Relaxed point defects in BaAl2O4 (P63)

Each is one defect in a periodic cell, named by the atoms that it adds and removes. Nearby atoms may have rearranged, and its site needn't be the most stable one. Unless it was free, the lattice is the bulk crystal's, which may come from another functional.

One interstitial C atom (Al32Ba16CO64, charge +4), loosely relaxed in r2SCAN:
113
Lattice="10.4577 0 0 5.2289 9.0567 0 0 0 17.5781" pbc="T T T"
O 7.323 1.822 0.065
O 1.839 1.92 0.099
O 10.499 5.784 0.062
Al 11.456 2.106 1.557
Al 5.166 5.996 1.597
Al 7.899 1.561 1.652
Al 10.849 5.457 1.707
O 9.685 1.849 1.773
O 7.993 7.959 1.763
O 4.593 4.346 1.908
O 11.261 3.754 2.122
O 4.342 7.435 2.069
C 2.868 0.165 2.188
O 7.26 0.126 2.328
O 3.969 0.731 2.266
O 12.125 6.365 2.341
O 1.732 0.752 2.505
O 7.572 3.089 2.569
O 9.278 5.254 2.551
O 6.606 5.657 2.646
Al 9.484 3.393 2.839
Al 13.203 7.648 2.759
Al 5.98 3.916 2.894
Al 8.092 6.566 2.884
O 9.863 2.898 4.436
O 8.393 7.229 4.425
O 5.418 3.586 4.469
Ba 2.75 4.642 4.52
O 13.346 7.58 4.497
Ba 5.243 8.99 4.586
Ba 10.692 9.044 4.568
Ba 7.901 4.557 5.356
Al 10.463 2.979 6.12
Al 5.283 3.097 6.171
Al 8.061 7.538 6.157
O 1.044 1.616 6.343
O 6.378 1.743 6.278
O 11.174 4.563 6.321
O 6.335 7.259 6.315
Al 13.201 7.561 6.266
O 3.462 0.058 6.462
O 3.595 2.909 6.478
O 11.488 7.429 6.579
O 8.654 0.032 6.789
O 3.677 6.171 6.781
Al 2.665 1.52 6.981
O 8.982 2.894 7.046
O 5.958 4.443 7.05
O 8.9 6.278 7.041
Al 7.858 1.546 7.208
Al 10.64 6.008 7.176
Al 5.377 6.091 7.229
O 2.556 1.521 8.713
Ba 10.45 8.972 8.847
Ba 0.098 0.038 8.87
O 7.369 1.633 8.86
Ba 2.808 4.443 8.887
O 10.987 5.89 8.872
O 5.642 6.387 8.914
Ba 7.86 4.503 9.144
Al 2.657 1.477 10.467
Al 7.771 1.457 10.547
Al 10.635 5.982 10.587
Al 5.378 6.116 10.627
O 4.359 1.619 10.837
O 9.509 1.617 10.774
O 4.663 4.53 10.852
O 9.582 7.355 10.869
O 12.347 8.943 10.934
O 7.189 9.002 10.945
O 1.702 2.842 11.02
O 9.777 4.52 11.032
O 4.344 7.432 11.069
O 6.956 2.788 11.349
Al 10.449 2.953 11.413
O 12.194 6.108 11.368
O 6.962 6.164 11.383
Al 5.219 2.998 11.489
Al 13.158 7.548 11.599
Al 7.997 7.572 11.566
Ba 5.401 0.006 13.032
Ba 5.378 9.02 13.038
O 4.856 2.949 13.202
O 10.314 2.871 13.152
Ba 2.548 4.374 13.184
Ba 7.931 4.439 13.223
O 8.228 7.89 13.289
O 13.246 7.9 13.318
Al 10.456 2.846 14.879
Al 5.179 2.852 14.902
Al 13.109 7.518 14.998
Al 7.943 7.552 14.971
O 6.208 7.263 15.093
O 0.967 1.427 15.194
O 6.192 1.455 15.191
O 5.984 4.343 15.37
O 11.23 4.347 15.369
O 3.605 6.071 15.366
O 8.819 6.076 15.412
O 11.425 7.253 15.407
O 8.832 2.758 15.522
O 3.635 2.687 15.708
Al 5.312 5.913 15.696
Al 10.501 5.857 15.854
O 13.646 8.902 15.944
Al 7.755 1.465 15.958
Al 2.472 1.455 16.062
O 8.339 8.881 16.073
Ba 5.383 8.715 17.239
Ba 7.832 4.504 17.318
Ba 2.817 4.487 17.368
Ba 10.614 8.854 17.441
O 5.515 6.058 17.479

One interstitial C atom (Al32Ba16CO64, atomic moments summing to 1.2 μB), loosely relaxed in r2SCAN:
113
Lattice="10.4577 0 0 5.2289 9.0567 0 0 0 17.5781" pbc="T T T"
O 1.88 1.926 0.005
O 7.665 1.223 0.112
Ba 2.736 4.537 0.129
Ba 7.879 4.474 0.119
O 5.565 6.006 0.145
O 4.758 2.447 0.363
C 4.303 2.009 1.481
Al 2.33 1.614 1.66
Al 10.511 6.009 1.711
Al 7.836 1.451 1.836
Al 5.375 6.148 1.874
O 9.561 1.639 2.077
O 12.196 6.15 2.147
O 14.782 7.521 2.134
O 7.147 9.047 2.067
O 9.617 7.448 2.161
O 9.737 4.569 2.31
O 7.012 2.92 2.387
O 4.628 4.709 2.527
O 6.983 6.262 2.541
O 7.184 0.002 2.566
O 12.071 2.83 2.679
Al 7.986 7.678 2.744
Al 10.328 3.014 2.825
Al 5.326 3.136 2.78
Al 13.151 7.476 2.763
Ba 0.029 0.019 4.364
O 5.02 2.715 4.43
O 9.926 2.909 4.523
Ba 2.645 4.463 4.543
Ba 7.853 4.649 4.511
O 13.269 7.193 4.482
O 8.117 7.984 4.467
Ba 10.619 9.002 4.544
Al 5.198 2.945 6.171
Al 10.35 2.958 6.218
Al 13.168 7.467 6.203
Al 7.881 7.661 6.175
O 8.597 0.016 6.422
O 0.979 1.606 6.439
O 6.166 7.376 6.377
O 5.949 4.486 6.492
O 11.14 4.493 6.57
O 8.801 6.214 6.584
O 11.461 7.396 6.638
O 6.163 1.593 6.681
O 3.562 2.926 6.765
O 3.271 0.001 7.029
O 3.614 6.184 6.97
O 8.831 2.798 7.08
Al 5.357 6.011 7.115
Al 10.466 6.023 7.098
Al 7.814 1.372 7.198
Al 2.539 1.584 7.218
O 5.74 6.08 8.824
Ba 5.235 9.022 8.758
O 7.679 0.915 8.875
O 2.22 1.851 8.914
Ba 7.937 4.507 8.931
Ba 13.032 4.566 8.907
O 10.448 6 8.85
Ba 10.411 8.962 8.925
Al 5.328 6.04 10.529
Al 7.831 1.35 10.558
Al 2.491 1.542 10.613
Al 10.45 6.006 10.608
O 9.547 1.612 10.751
O 14.705 7.391 10.782
O 6.887 2.798 10.899
O 4.534 4.51 10.881
O 7.087 8.988 10.876
O 4.22 1.615 10.955
O 9.699 4.509 11.08
O 12.119 6.117 11.084
O 9.515 7.399 11.081
Al 5.22 2.987 11.421
O 6.858 6.175 11.379
O 12.407 9.023 11.415
O 12.065 2.803 11.453
Al 10.317 2.948 11.566
Al 13.148 7.44 11.57
Al 7.858 7.602 11.603
O 9.811 2.76 13.221
O 5.216 3.03 13.178
Ba 5.211 9.006 13.154
Ba 5.223 0.036 13.251
Ba 2.68 4.453 13.28
Ba 7.742 4.484 13.321
O 13.469 7.192 13.271
O 7.95 7.968 13.313
Al 10.317 2.91 14.886
Al 5.188 2.959 14.952
Al 13.149 7.446 14.968
Al 7.82 7.622 15.026
O 0.917 1.537 15.103
O 11.112 4.453 15.14
O 6.166 1.561 15.325
O 11.417 7.332 15.276
O 6.112 7.365 15.312
O 3.499 2.832 15.37
O 8.756 6.173 15.373
O 13.776 9.034 15.352
O 5.934 4.457 15.454
O 8.798 2.848 15.757
Al 10.453 5.938 15.779
O 3.557 6.154 15.774
Al 2.444 1.565 15.948
O 8.431 9.033 15.881
Al 7.786 1.435 15.955
Al 5.293 5.988 15.993
O 10.501 5.882 17.536
Ba 10.58 8.823 17.513
Ba 15.599 9.036 17.519

One interstitial C atom (Al32Ba16CO64, charge -2, atomic moments summing to 1 μB), loosely relaxed in r2SCAN:
113
Lattice="10.4577 0 0 5.2289 9.0567 0 0 0 17.5781" pbc="T T T"
O 7.718 0.94 0.064
O 2.202 1.899 0.07
Ba 12.725 4.666 0.108
Ba 8.131 4.758 0.112
O 5.782 6.219 0.07
Ba 10.519 8.671 0.105
Al 7.823 1.421 1.744
Al 5.31 6.069 1.749
Al 2.55 1.567 1.753
O 9.542 1.615 2.043
O 7.08 9.04 2.049
O 4.271 1.618 2.098
O 6.917 2.891 2.063
O 4.491 4.548 2.069
O 12.131 6.268 2.144
O 9.418 7.374 2.149
O 14.742 7.461 2.05
O 9.802 4.47 2.167
O 7.185 0.046 2.638
O 1.668 2.812 2.632
Al 5.23 3.023 2.562
Al 10.455 6.037 2.619
O 6.817 6.206 2.648
Al 10.382 2.95 2.78
Al 13.161 7.519 2.777
Al 7.819 7.642 2.78
O 5.252 3.046 4.325
Ba 5.228 9.05 4.353
Ba 5.247 0.034 4.504
O 10.002 2.866 4.49
Ba 2.636 4.492 4.507
Ba 7.814 4.524 4.51
O 13.412 7.225 4.487
O 7.955 8.014 4.488
C 10.464 6.041 4.617
Al 5.238 3.013 6.077
Al 10.367 2.923 6.206
Al 13.193 7.498 6.207
Al 7.817 7.662 6.202
O 8.638 0.036 6.45
O 0.96 1.546 6.446
O 6.098 7.433 6.427
O 6.156 1.61 6.553
O 3.565 2.904 6.552
O 5.99 4.497 6.598
O 11.186 4.371 6.743
Al 10.458 6.03 6.735
O 8.657 6.227 6.742
O 11.536 7.485 6.764
O 3.27 0.022 6.986
O 8.796 2.802 6.983
O 3.628 6.185 6.963
Al 2.555 1.615 7.149
Al 7.778 1.384 7.151
Al 5.364 6.027 7.154
Ba 5.231 9.047 8.697
O 7.607 0.993 8.842
O 2.303 1.96 8.841
Ba 8.027 4.568 8.823
Ba 12.935 4.67 8.82
O 10.446 6.024 8.763
O 5.788 6.115 8.845
Ba 10.406 8.86 8.832
Al 7.818 1.391 10.526
Al 2.531 1.586 10.529
Al 10.45 6.031 10.524
Al 5.338 6.077 10.53
O 9.541 1.659 10.684
O 14.701 7.433 10.699
O 7.126 9.019 10.691
O 4.243 1.651 10.928
O 6.906 2.846 10.912
O 4.539 4.553 10.901
O 9.733 4.533 11.071
O 12.113 6.164 11.051
O 9.512 7.407 11.059
O 7.233 0.002 11.433
O 1.609 2.789 11.422
Al 5.231 3.021 11.398
O 6.829 6.269 11.442
Al 10.323 2.959 11.541
Al 13.176 7.458 11.542
Al 7.86 7.688 11.545
Ba 5.222 9.045 13.094
Ba 5.242 0.111 13.239
O 9.823 2.714 13.205
O 5.234 3.033 13.164
Ba 2.706 4.459 13.229
Ba 7.744 4.477 13.236
O 13.621 7.135 13.208
O 7.913 8.246 13.208
Al 10.328 2.915 14.874
Al 5.232 3.022 14.94
Al 13.216 7.48 14.88
Al 7.824 7.707 14.876
O 11.107 4.484 14.997
O 8.787 6.247 15.009
O 11.47 7.381 15.03
O 8.581 0.042 15.177
O 0.978 1.599 15.189
O 6.127 7.41 15.18
O 6.186 1.639 15.382
O 3.557 2.878 15.381
O 5.95 4.536 15.399
Al 10.455 6.03 15.539
O 8.851 2.833 15.825
O 14.036 6.244 15.825
O 8.491 9.027 15.827
Al 7.814 1.411 15.96
Al 2.551 1.58 15.964
Al 5.328 6.062 15.966
O 10.451 6.017 17.266
Ba 0 -0.001 17.535

One interstitial C atom (Al32Ba16CO64, charge -4), loosely relaxed in r2SCAN:
113
Lattice="10.4577 0 0 5.2289 9.0567 0 0 0 17.5781" pbc="T T T"
Ba 5.203 0.047 0.025
O 10.577 3.118 0.011
O 10.968 6.305 0.03
O 2.466 0.933 0.137
O 7.357 1.772 0.094
Ba 2.645 4.559 0.097
Ba 10.332 0.04 0.243
Ba 7.834 4.459 0.156
Al 5.221 6.018 1.669
Al 10.607 6.182 1.742
Al 2.595 1.375 1.844
Al 10.492 3.01 1.802
Al 7.712 1.567 1.875
O 4.308 1.615 2.057
O 6.895 6.158 2.138
O 4.29 7.405 2.139
O 9.487 7.469 2.083
O 12.166 9.018 2.111
O 1.806 2.913 2.198
O 4.423 4.561 2.198
O 9.893 4.665 2.182
C 9.471 1.625 2.512
O 6.731 2.932 2.487
O 12.176 6.275 2.491
O 7.266 9.034 2.745
Al 5.034 3.027 2.776
Al 7.902 7.405 2.829
Al 13.146 7.719 2.758
Ba 8.237 4.192 4.291
Ba 12.862 4.545 4.326
Ba 10.423 8.947 4.334
Ba 10.446 0.2 4.479
O 4.613 2.925 4.473
O 8.175 6.983 4.508
O 13.268 7.907 4.493
O 10.658 4.589 5.679
Al 5.122 2.933 6.144
Al 7.906 7.384 6.193
Al 13.043 7.48 6.176
O 6.128 1.497 6.306
O 8.511 9.039 6.342
O 8.792 2.549 6.374
O 11.342 7.163 6.354
O 11.496 1.804 6.47
O 3.559 6.047 6.538
O 5.985 4.407 6.551
O 6.191 7.331 6.606
Al 10.402 3.144 6.66
Al 5.246 5.919 7.039
Al 2.593 1.376 7.129
Al 7.68 1.44 7.092
O 3.669 2.758 7.118
O 13.575 8.869 7.118
Al 10.521 5.781 7.193
O 8.811 6.302 7.229
O 10.504 4.076 8.113
Ba 10.429 8.897 8.596
O 2.393 0.866 8.804
O 7.322 1.873 8.758
O 5.202 5.955 8.81
Ba 5.157 8.847 8.837
Ba 2.689 4.502 8.946
Ba 7.879 4.52 8.896
O 11.191 6.381 8.854
Al 7.68 1.536 10.444
Al 2.605 1.311 10.488
Al 10.632 6.135 10.504
O 9.426 1.697 10.594
Al 5.247 5.979 10.573
O 4.31 1.618 10.728
O 1.683 2.78 10.789
O 9.501 7.451 10.783
O 12.364 8.966 10.754
O 9.809 4.626 10.877
O 6.922 6.114 11.016
O 4.318 7.386 11.017
O 4.495 4.496 11.081
Al 10.437 3.006 11.204
O 6.845 2.75 11.418
O 7.209 9.021 11.434
O 12.098 6.215 11.491
Al 5.096 2.936 11.571
Al 7.938 7.419 11.567
Al 13.139 7.63 11.574
O 10.401 2.907 12.94
Ba 10.458 9.011 13.108
O 4.593 2.74 13.243
O 8.314 7.101 13.248
O 13.243 8.151 13.242
Ba 10.453 0.318 13.333
Ba 12.735 4.247 13.287
Ba 8.191 4.333 13.33
Al 5.109 2.923 14.911
Al 7.907 7.439 14.921
Al 13.082 7.628 14.907
O 6.194 1.571 15.146
O 11.353 7.409 15.115
O 5.906 4.46 15.183
O 13.981 6.149 15.229
O 6.176 7.359 15.161
O 8.558 9.039 15.219
O 11.08 4.581 15.321
O 1.018 1.674 15.381
O 8.776 2.792 15.461
Al 5.218 5.996 15.719
O 8.772 6.202 15.82
O 13.704 8.986 15.828
O 3.644 2.766 15.876
Al 10.469 3.024 15.853
Al 10.523 6.115 15.931
Al 2.601 1.351 16.018
Al 7.72 1.507 15.986
O 5.224 5.952 17.484

One interstitial C atom (Al32Ba16CO64, charge -3, atomic moments summing to 0.5 μB), loosely relaxed in r2SCAN:
113
Lattice="10.4577 0 0 5.2289 9.0567 0 0 0 17.5781" pbc="T T T"
O 7.732 0.914 0.067
O 2.202 1.894 0.088
Ba 12.689 4.646 0.093
Ba 8.149 4.833 0.108
O 5.77 6.245 0.088
Ba 10.549 8.62 0.1
Al 7.819 1.431 1.738
Al 2.55 1.551 1.768
Al 5.264 6.067 1.755
O 9.276 7.243 1.941
O 9.537 1.604 2.049
O 6.906 2.907 2.005
O 9.86 4.434 2.05
O 4.446 4.534 2.013
O 12.103 6.347 2.005
O 7.058 9.033 2.047
O 4.272 1.611 2.113
O 14.711 7.468 2.056
Al 5.229 3.039 2.544
O 7.173 0.073 2.648
Al 10.441 6.04 2.553
O 1.668 2.778 2.663
O 6.741 6.195 2.693
Al 10.381 2.946 2.78
Al 13.119 7.53 2.776
Al 7.784 7.611 2.752
O 5.293 3.122 4.296
Ba 5.223 9.035 4.341
C 10.508 6.171 4.431
Ba 5.218 0.046 4.476
O 9.96 2.809 4.485
Ba 7.845 4.547 4.489
Ba 13.045 4.492 4.476
O 13.431 7.216 4.481
O 7.924 8.034 4.455
Al 5.257 3.027 6.045
Al 10.337 2.907 6.2
Al 13.231 7.46 6.212
Al 7.843 7.684 6.175
Al 10.481 6.039 6.331
O 6.139 7.422 6.449
O 8.627 0.012 6.478
O 0.971 1.567 6.457
O 6.146 1.596 6.517
O 3.572 2.918 6.489
O 6.051 4.48 6.602
O 11.086 4.396 6.746
O 8.74 6.269 6.703
O 11.609 7.331 6.851
O 3.26 0.043 6.993
O 8.793 2.749 7.018
O 3.7 6.178 6.98
Al 7.74 1.354 7.17
Al 2.575 1.656 7.152
Al 5.431 6 7.18
Ba 5.245 9.052 8.668
O 2.318 2.046 8.839
Ba 8.188 4.599 8.811
Ba 12.795 4.805 8.798
Ba 10.367 8.69 8.826
O 7.53 0.941 8.857
O 5.889 6.097 8.866
O 10.407 6.014 9.07
Al 7.801 1.382 10.521
Al 2.541 1.614 10.514
Al 5.362 6.076 10.528
O 9.526 1.705 10.615
O 14.676 7.406 10.628
O 7.182 9.018 10.627
Al 10.441 6.029 10.796
O 4.244 1.66 10.948
O 6.915 2.844 10.937
O 4.55 4.566 10.919
O 9.708 4.536 11.319
O 12.122 6.147 11.261
O 9.533 7.433 11.299
Al 5.237 3.029 11.398
O 7.29 0.005 11.496
O 12.043 2.75 11.468
O 6.801 6.326 11.517
Al 10.299 2.921 11.596
Al 13.222 7.456 11.589
Al 7.846 7.735 11.606
Ba 5.226 9.039 13.104
Ba 5.228 0.154 13.249
O 9.758 2.575 13.229
O 5.235 3.041 13.175
Ba 2.738 4.453 13.226
O 13.774 7.129 13.224
O 7.843 8.378 13.239
Ba 7.728 4.449 13.254
Al 10.307 2.881 14.867
O 11.06 4.464 14.879
O 8.797 6.294 14.917
O 11.505 7.345 14.906
Al 13.252 7.475 14.862
Al 7.815 7.746 14.875
Al 5.229 3.028 14.954
O 8.575 0.045 15.181
O 0.979 1.596 15.215
O 6.132 7.413 15.205
O 6.184 1.647 15.404
O 3.555 2.88 15.399
O 5.945 4.539 15.425
Al 10.461 6.025 15.436
O 8.844 2.839 15.841
O 14.034 6.243 15.841
O 8.508 9.033 15.85
Al 7.813 1.413 15.974
Al 2.555 1.579 15.986
Al 5.325 6.067 15.986
O 10.48 6.011 17.155
Ba 10.452 0.004 17.562

One interstitial C atom (Al32Ba16CO64, charge -1, atomic moments summing to 0.6 μB), loosely relaxed in r2SCAN:
113
Lattice="10.4577 0 0 5.2289 9.0567 0 0 0 17.5781" pbc="T T T"
O 1.848 1.891 0.007
Ba 10.478 8.937 0.003
O 7.686 1.182 0.106
O 5.6 6.05 0.138
Ba 2.856 4.426 0.198
Ba 7.85 4.435 0.151
O 4.745 2.434 0.427
Al 2.376 1.533 1.657
C 4.284 1.952 1.66
Al 10.513 5.994 1.707
Al 7.836 1.436 1.831
Al 5.398 6.147 1.871
O 7.063 8.97 2.028
O 9.558 1.607 2.081
O 12.203 6.127 2.14
O 14.789 7.506 2.132
O 9.626 7.428 2.203
O 9.755 4.547 2.312
O 7.074 2.933 2.365
O 4.661 4.706 2.501
O 7.004 6.229 2.551
O 12.433 9.039 2.578
O 1.599 2.745 2.695
Al 5.354 3.097 2.74
Al 7.979 7.666 2.735
Al 10.327 2.985 2.821
Al 13.16 7.449 2.761
Ba 0.035 0.024 4.321
Ba 5.357 0.068 4.477
O 5.226 2.887 4.486
O 9.908 2.901 4.525
Ba 2.699 4.408 4.467
Ba 7.79 4.576 4.496
O 13.305 7.136 4.473
O 8.097 8.037 4.452
Al 7.885 7.667 6.15
Al 5.24 2.985 6.227
Al 10.344 2.955 6.213
Al 13.164 7.462 6.177
O 8.584 0.018 6.389
O 0.982 1.611 6.441
O 6.171 7.379 6.361
O 8.796 6.213 6.549
O 11.14 4.489 6.569
O 11.452 7.402 6.599
O 6.152 1.598 6.746
O 3.571 2.922 6.731
O 5.989 4.495 6.672
O 3.27 0 7.025
O 3.619 6.213 7.003
O 8.838 2.783 7.102
Al 10.461 6.03 7.063
Al 7.817 1.355 7.205
Al 2.548 1.588 7.202
Al 5.361 6.051 7.156
Ba 5.236 9.034 8.743
O 10.438 6.018 8.824
O 7.704 0.86 8.878
O 2.241 1.861 8.903
Ba 7.916 4.528 8.903
Ba 13.015 4.579 8.877
O 5.767 6.196 8.855
Ba 10.411 8.963 8.899
Al 5.328 6.067 10.547
Al 7.832 1.34 10.554
Al 2.493 1.551 10.605
Al 10.44 6.014 10.585
O 9.546 1.614 10.747
O 4.547 4.516 10.844
O 14.699 7.408 10.82
O 6.88 2.792 10.86
O 7.084 8.998 10.861
O 4.218 1.625 10.954
O 9.699 4.515 11.059
O 12.11 6.128 11.058
O 9.504 7.402 11.068
O 12.06 2.815 11.435
Al 5.224 2.995 11.414
O 6.851 6.182 11.408
O 12.402 9.033 11.439
Al 10.311 2.955 11.556
Al 13.131 7.442 11.584
Al 7.851 7.613 11.599
O 9.804 2.772 13.212
O 5.225 3.047 13.173
Ba 15.649 9.003 13.164
Ba 5.217 0.042 13.285
Ba 2.665 4.448 13.292
Ba 7.733 4.492 13.341
O 13.434 7.165 13.281
O 7.949 7.991 13.302
Al 10.308 2.915 14.884
Al 5.18 2.964 14.958
Al 13.132 7.437 14.986
Al 7.81 7.63 15.013
O 0.923 1.553 15.08
O 11.082 4.47 15.118
O 6.166 1.57 15.317
O 3.481 2.833 15.333
O 8.743 6.178 15.342
O 11.401 7.342 15.286
O 6.1 7.366 15.278
O 13.768 9.031 15.324
O 5.913 4.468 15.451
O 8.785 2.839 15.746
Al 10.434 5.951 15.792
O 14.006 6.152 15.795
O 8.426 9.037 15.852
Al 7.781 1.421 15.956
Al 2.442 1.569 15.957
Al 5.288 6.003 15.996
O 10.447 5.885 17.539
Ba 15.596 9.038 17.541

One interstitial C atom (Al32Ba16CO64, charge +1, atomic moments summing to 0.6 μB), loosely relaxed in r2SCAN:
113
Lattice="10.4577 0 0 5.2289 9.0567 0 0 0 17.5781" pbc="T T T"
Ba 2.627 4.525 0.046
O 5.571 6.098 0.014
O 7.347 1.436 0.147
O 2.427 1.767 0.125
Ba 10.257 8.959 0.059
C 6.395 2.482 0.475
Al 5.276 6.032 1.737
Al 10.471 5.985 1.715
Al 7.885 1.28 1.876
Al 2.501 1.527 1.856
O 6.758 2.698 1.923
O 9.55 1.581 1.976
O 14.704 7.421 2.021
O 9.491 7.371 2.131
O 7.079 8.982 2.138
O 4.473 4.521 2.155
O 9.669 4.499 2.166
O 12.111 6.069 2.285
O 4.165 1.578 2.393
O 6.858 6.14 2.481
O 12.046 2.825 2.583
O 12.386 8.964 2.57
Al 5.124 3 2.677
Al 10.314 2.982 2.731
Al 13.139 7.38 2.782
Al 7.87 7.552 2.752
O 9.86 2.862 4.414
O 5.442 3.065 4.38
Ba 5.242 8.998 4.391
Ba 5.209 0.024 4.541
Ba 2.604 4.453 4.507
O 13.438 7.14 4.478
O 8.046 7.729 4.476
Ba 7.813 4.656 4.583
Al 5.272 3.033 6.138
Al 10.319 2.96 6.109
Al 13.161 7.476 6.176
Al 7.861 7.625 6.214
O 0.972 1.63 6.343
O 8.568 0.034 6.401
O 11.102 4.505 6.421
O 3.578 2.915 6.548
O 6.14 7.434 6.452
O 11.433 7.389 6.509
O 6.141 1.609 6.632
O 5.982 4.533 6.659
O 8.774 6.212 6.72
O 3.306 0.038 6.871
O 8.795 2.86 6.96
O 14.045 6.221 7.019
Al 7.804 1.423 7.135
Al 2.549 1.608 7.097
Al 10.488 6.015 7.065
Al 5.329 6.067 7.183
Ba 10.435 0.015 8.751
O 7.712 1.067 8.836
O 2.256 1.865 8.803
O 10.627 5.963 8.817
Ba 10.451 8.993 8.848
Ba 7.928 4.549 8.9
Ba 13.067 4.577 8.911
O 5.72 6.166 8.875
Al 7.825 1.426 10.536
Al 2.52 1.569 10.512
Al 10.502 6.025 10.575
Al 5.323 6.098 10.57
O 9.538 1.643 10.825
O 4.252 1.659 10.814
O 14.722 7.463 10.849
O 7.099 9.027 10.811
O 6.899 2.877 10.908
O 4.52 4.569 10.91
O 9.515 7.412 10.948
O 9.734 4.54 11.073
O 12.139 6.163 11.167
O 7.114 0.013 11.284
O 1.653 2.841 11.361
Al 5.208 3.02 11.377
O 6.868 6.207 11.387
Al 7.88 7.632 11.516
Al 10.372 2.988 11.565
Al 13.14 7.539 11.579
Ba 0.057 0.009 13.119
O 5.155 2.99 13.128
Ba 5.256 0.053 13.186
Ba 7.772 4.474 13.21
O 8.002 8.009 13.222
O 9.982 2.83 13.269
Ba 2.701 4.537 13.255
O 13.439 7.472 13.3
Al 5.235 2.994 14.886
Al 7.853 7.619 14.909
Al 10.378 2.967 14.966
Al 13.152 7.528 15.017
O 6.22 1.589 15.234
O 6.142 7.382 15.214
O 0.957 1.605 15.317
O 5.979 4.516 15.302
O 11.177 4.502 15.262
O 8.807 6.195 15.307
O 11.42 7.433 15.279
O 3.579 2.876 15.418
O 3.545 6.122 15.64
O 13.808 9.023 15.662
O 8.837 2.854 15.809
Al 10.502 6.034 15.775
O 8.463 9.017 15.766
Al 7.791 1.479 15.927
Al 5.279 6.006 15.865
Al 2.573 1.571 15.964
Ba 7.941 4.781 17.53
O 10.548 6.017 17.536
Ba 5.399 8.96 17.503

One interstitial C atom (Al32Ba16CO64, charge +3, atomic moments summing to 0.7 μB), loosely relaxed in r2SCAN:
113
Lattice="10.4577 0 0 5.2289 9.0567 0 0 0 17.5781" pbc="T T T"
O 7.875 0.914 0.037
O 2.089 1.771 0.034
O 10.461 6.038 0.021
O 5.72 6.365 0.036
Al 7.818 1.355 1.688
Al 2.493 1.608 1.688
Al 5.374 6.095 1.688
Al 10.458 6.039 1.771
O 9.813 1.222 2.034
O 4.211 1.623 1.986
O 6.948 2.837 1.985
O 4.529 4.6 1.986
O 14.951 7.888 2.04
O 6.609 9.005 2.038
O 9.847 4.427 2.223
O 12.159 6.317 2.224
O 9.366 7.373 2.221
C 10.457 0.001 2.343
Al 5.23 3.019 2.494
O 7.176 0.096 2.658
O 1.721 2.798 2.651
O 6.789 6.169 2.654
Al 10.484 2.941 2.853
Al 7.762 7.564 2.855
Al 13.125 7.611 2.857
O 5.228 3.019 4.241
Ba 5.142 0.101 4.537
O 9.993 2.688 4.476
Ba 7.799 4.401 4.536
Ba 2.751 4.555 4.535
O 13.582 7.312 4.482
O 7.791 8.112 4.48
Ba 15.684 9.054 5.027
Al 5.231 3.019 6.02
Al 10.373 3.002 6.197
Al 13.129 7.481 6.206
Al 7.872 7.63 6.202
O 11.164 4.539 6.341
O 8.807 6.177 6.352
O 11.403 7.402 6.361
O 6.178 1.632 6.467
O 3.559 2.894 6.475
O 5.958 4.531 6.469
O 11.409 1.694 6.719
O 6.222 7.388 6.727
O 13.747 9.031 6.731
O 3.338 0.015 6.892
O 8.779 2.883 6.89
Al 10.458 6.035 6.926
O 3.574 6.158 6.89
Al 7.756 1.487 7.193
Al 2.639 1.599 7.194
Al 5.295 5.972 7.193
O 10.459 6.023 8.67
Ba 0.003 0.004 8.916
Ba 5.177 0.011 8.911
O 7.524 1.407 8.902
O 2.668 1.839 8.904
Ba 7.864 4.474 8.914
Ba 2.652 4.573 8.913
O 5.484 5.814 8.902
Al 10.457 6.036 10.429
Al 7.79 1.479 10.619
Al 2.611 1.574 10.622
Al 5.282 6.009 10.618
O 9.522 1.64 10.846
O 14.734 7.429 10.842
O 9.7 4.547 10.925
O 12.127 6.131 10.916
O 9.54 7.44 10.906
O 7.114 9.05 10.852
O 4.29 1.613 11.127
O 6.917 2.912 11.132
O 4.477 4.537 11.131
O 12.082 2.851 11.298
O 6.882 6.226 11.291
O 12.405 9.041 11.289
Al 10.348 3.039 11.505
Al 13.109 7.446 11.498
Al 7.914 7.631 11.498
Al 5.228 3.021 11.583
Ba -0.001 -0.001 12.995
Ba 5.308 0.064 13.22
O 9.983 3.026 13.214
Ba 2.632 4.434 13.224
Ba 7.751 4.566 13.221
O 13.299 7.139 13.208
O 8.094 7.941 13.209
O 5.226 3.02 13.332
Al 10.373 3.004 14.9
Al 13.128 7.481 14.896
Al 7.878 7.627 14.896
O 8.534 0.054 15.081
O 1.014 1.64 15.078
Al 5.231 3.02 15.064
O 6.147 7.363 15.08
O 11.169 4.505 15.362
O 8.778 6.189 15.365
O 11.431 7.418 15.36
O 6.127 1.614 15.574
O 3.566 2.947 15.578
O 6.002 4.498 15.577
O 8.871 2.798 15.793
Al 10.46 6.037 15.824
O 14.058 6.274 15.779
O 8.458 9.035 15.778
Al 7.812 1.41 15.915
Al 2.549 1.586 15.91
Al 5.332 6.06 15.911
Ba 0.001 0.002 16.956
Ba 7.949 4.603 17.536
Ba 12.959 4.585 17.535
Ba 10.468 8.929 17.534
